Relaxed surfaces of WRu5Si4 (R-3m)

Miller indices refer to the conventional cell with roughly a = 4.2 Å, c = 25.5 Å. A slab's termination, or an adsorbate's site, needn't be the most stable one. Unless it was free, the lattice is the bulk crystal's, which may come from another functional.

A (1 0 -1 10) slab (25 Ru, 20 Si and 5 W atoms), relaxed in r2SCAN with the first 10 atoms held:
50
Lattice="4.153 0 0 0 14.8073 0 0 0 23.4985" pbc="T T F"
Ru 0 1.842 11.592
W 2.077 0.247 11.749
Ru 0 4.738 11.682
Si 2.077 6.196 11.714
Ru 0 7.651 11.749
Si 2.077 12.094 11.748
Si 2.077 3.208 11.75
Si 2.077 9.106 11.785
Ru 0 10.564 11.816
Ru 0 13.46 11.907
Si 2.077 0.317 7.428
Si 2.077 3.273 7.547
Si 2.077 6.223 7.453
W 2.077 9.022 7.501
Si 2.077 12.005 7.461
Ru 0 10.589 7.64
Ru 0 1.753 7.673
Ru 0 4.757 7.686
Ru 0 7.6 7.723
Ru 0 13.679 7.686
Si 0 0.339 9.606
Ru 2.077 1.812 9.641
Si 0 3.274 9.558
W 0 12.093 9.569
Ru 2.077 4.741 9.703
Si 0 6.143 9.669
Ru 2.077 7.682 9.724
Si 0 9.101 9.654
Ru 2.077 10.551 9.741
Ru 2.077 13.613 9.68
Ru 2.077 1.689 13.818
Ru 2.077 4.751 13.758
Si 0 6.201 13.844
Ru 2.077 7.62 13.774
Si 0 9.159 13.829
Ru 2.077 10.561 13.795
Si 0 0.156 13.892
W 0 3.209 13.93
Si 0 12.028 13.941
Ru 2.077 13.489 13.858
Ru 0 1.622 15.813
Ru 0 7.701 15.776
Ru 0 10.545 15.812
Ru 0 13.549 15.826
Ru 0 4.713 15.859
Si 2.077 3.297 16.038
W 2.077 6.28 15.997
Si 2.077 9.079 16.045
Si 2.077 12.029 15.952
Si 2.077 0.178 16.071

A (0001) slab (10 Ru, 8 Si and 2 W atoms, net moment 0.3 μB), relaxed in r2SCAN with the first 10 atoms held:
20
Lattice="4.153 0 0 -2.0765 3.5966 0 0 0 31.1677" pbc="T T F"
Si 2.077 1.199 11.634
Ru 0 0 12.307
W 0 2.398 13.37
Ru 2.077 1.199 14.434
Si 0 0 15.107
Ru 0 2.398 16.061
Si 2.077 1.199 16.89
Ru 0 0 17.716
Si 0 2.398 18.541
Ru 2.077 1.199 19.371
Ru 0 0 7.561
Si 0 2.398 8.134
Ru 2.077 1.199 9.197
Si 0 0 9.841
Ru 0 2.398 10.754
Si 0 0 20.22
Ru 0 2.398 20.952
W 2.077 1.199 22.145
Ru 0 0 22.723
Si 0 2.398 23.47

A (11-20) slab (25 Ru, 20 Si and 5 W atoms), relaxed in r2SCAN with the first 10 atoms held:
50
Lattice="7.1933 0 0 2.3978 8.6906 0 0 0 23.0461" pbc="T T F"
W 0 0 11.523
Ru 2.398 1.064 11.523
Si 4.796 1.737 11.523
Ru 7.193 2.69 11.523
Si 2.398 3.52 11.523
Ru 4.796 4.345 11.523
Si 7.193 5.171 11.523
Ru 2.398 6 11.523
Si 4.796 6.954 11.523
Ru 7.193 7.627 11.523
Si 4.914 1.663 7.225
Si 4.677 7.028 7.225
W 0 0 7.314
Si 2.322 3.569 7.341
Si 7.269 5.122 7.341
Ru 2.465 1.037 7.384
Ru 7.126 7.654 7.384
Ru 4.796 4.345 7.54
Ru 7.189 2.627 7.563
Ru 2.402 6.063 7.563
W 3.597 0 9.282
Si 1.275 1.799 9.401
Si 8.316 6.891 9.401
Ru 6.018 0.86 9.457
Ru 3.65 2.641 9.524
Si 5.995 3.514 9.451
Ru 1.199 4.345 9.539
Si 3.596 5.176 9.451
Ru 5.941 6.05 9.524
Ru 3.573 7.83 9.457
Ru 3.65 2.641 13.522
Ru 1.199 4.345 13.507
Ru 5.941 6.05 13.522
Ru 6.018 0.86 13.589
Si 1.275 1.799 13.645
Si 5.995 3.514 13.595
Si 3.596 5.176 13.595
Si 8.316 6.891 13.645
Ru 3.573 7.83 13.589
W 3.597 0 13.764
Ru 7.189 2.627 15.483
Ru 4.796 4.345 15.506
Ru 2.402 6.063 15.483
W 0 0 15.733
Ru 2.465 1.037 15.662
Si 2.322 3.569 15.705
Si 7.269 5.122 15.705
Ru 7.126 7.654 15.662
Si 4.914 1.663 15.821
Si 4.677 7.028 15.821

A (10-11) slab (30 Ru, 24 Si and 6 W atoms), relaxed in r2SCAN with the first 22 atoms held:
60
Lattice="8.3061 0 0 -2.0765 8.7729 0 0 0 25.4287" pbc="T T F"
Ru 0 4.632 10.933
Ru 4.153 4.632 10.933
Si 0 2.048 11.289
Si 4.153 2.048 11.289
Ru 2.077 8.047 11.672
Ru 6.23 8.047 11.672
Si 2.077 5.614 12.008
Si 6.23 5.614 12.008
Ru 2.077 3.156 12.347
Ru 6.23 3.156 12.347
W 2.077 0.492 12.714
W 6.23 0.492 12.714
Ru 0 6.599 13.082
Ru 4.153 6.599 13.082
Si 0 4.142 13.421
Si 4.153 4.142 13.421
Ru 0 1.709 13.757
Ru 4.153 1.709 13.757
Si 2.077 7.708 14.139
Si 6.23 7.708 14.139
Ru 2.077 5.124 14.496
Ru 6.23 5.124 14.496
Ru 2.077 3.982 7.704
Si 6.232 1.359 7.911
Si 2.086 1.569 7.856
Ru 4.149 7.614 8.209
Ru 0.005 7.667 8.175
Si 0.082 5.092 8.461
Si 4.076 5.06 8.473
W 2.074 8.697 8.936
W 6.234 8.686 8.933
Ru -0.083 2.482 8.953
Ru 4.248 2.49 8.957
Si 6.239 3.749 9.082
Ru 6.229 6.027 9.526
Ru 2.08 6.121 9.598
Si 2.076 3.596 9.94
Ru 6.234 0.879 10.321
Ru 2.075 1.001 10.288
Si -0.017 7.117 10.497
Si 4.168 7.104 10.578
Si 2.093 2.639 14.931
Si 6.215 2.652 14.851
Ru 6.225 0.104 15.107
Ru 0.002 8.755 15.14
Si 0 6.16 15.489
Ru -0.004 3.635 15.83
Ru 4.154 3.729 15.903
Si 4.143 6.007 16.347
W 0.003 1.059 16.493
W 4.149 1.07 16.496
Ru 2.159 7.274 16.476
Ru 6.135 7.266 16.471
Si 1.994 4.664 16.968
Si 6.306 4.696 16.956
Ru 6.234 2.142 17.22
Ru 2.071 2.089 17.254
Si 4.151 8.397 17.518
Si -0.009 8.187 17.573
Ru 0 5.774 17.725
